Crystal record: Nb3MnSi2Sn2 (P-6m2)

This crystal was built from Nb3TiC2Sn2 (P3m1; itself a constructed crystal) by replacing C by Si, then rearranging the Ti and Nb atoms into a pattern of space group P-6m2, then replacing Ti by Mn.

The geometry is from r2SCAN (our DFT code, 500 eV cutoff) under symmetry constraints. Values from the hybrid HSE06 (our DFT code) follow a separate relaxation.

Computing times, on virtual CPUs of a shared Intel Xeon server
Method | k-points | One run
r2SCAN (our DFT code) | 9×9×1 | 98 s on 2 CPUs
r2SCAN (VASP) | 9×9×1 | not given
r2SCAN (our DFT code, second run) | 9×9×1 | 2.4 min on 1 CPU
HSEsol (our DFT code) | 9×9×1 | 2.3 min on 12 CPUs
HSE06 (our DFT code) | 9×9×1 | 2.4 min on 12 CPUs
One run is the wall time to compute the 16-atom cell from scratch, at fixed geometry with those k-points, plus any analysis of its bands, orbitals and charges, which differs between methods.

r2SCAN tends to overstate a metal's moments. The formation energy's elemental references include antiferromagnetic fcc Mn. HSE06 tends to make a metal's bands too wide and its moments too large, so a GGA is often nearer to measurement. The density of states is a broadened average over interpolated bands, and can be 20% or more from the value at the Fermi level itself. Bulk Nb3MnSi2Sn2 was computed with parallel spins. At its relaxed geometry under PBEsol, one antiparallel start ends within 15 meV per magnetic atom, so the true order is left open. That test may not hold for r2SCAN, which finds much larger moments.

Hexagonal, P-6m2 (No. 187), with a = 3.706 Å, c = 24.876 Å
Si 2h (1/3, 2/3, 0.1307), 2h (1/3, 2/3, 0.3671)
Mn 2i (2/3, 1/3, 0.3274)
Nb 2i (2/3, 1/3, 0.1839), 2g (0, 0, 0.0775), 2g (0, 0, 0.4225)
Sn 1e (2/3, 1/3, 0), 1f (2/3, 1/3, 1/2), 2g (0, 0, 0.2618)

Property | Method and value
Formation energy (eV/atom) | r2SCAN gives −0.172, HSE06 gives −0.144
Spin moment per atom (μB) | r2SCAN gives 0.28, HSE06 gives 0.33
Volume per atom (Å³) | r2SCAN gives 18.49, HSE06 gives 18.58
Density of states within 0.4 eV of E_F (states/eV per atom) | r2SCAN gives 0.42, HSE06 gives 0.32

It has no band gap in r2SCAN. It has none in HSEsol or HSE06 either.

At 0 K, PBEsol in our DFT code finds no imaginary vibration at the zone centre, though the machine-learned potential PET-OMat-S finds it unstable, with imaginary vibration in a supercell of 64 atoms (down to 60i cm⁻¹).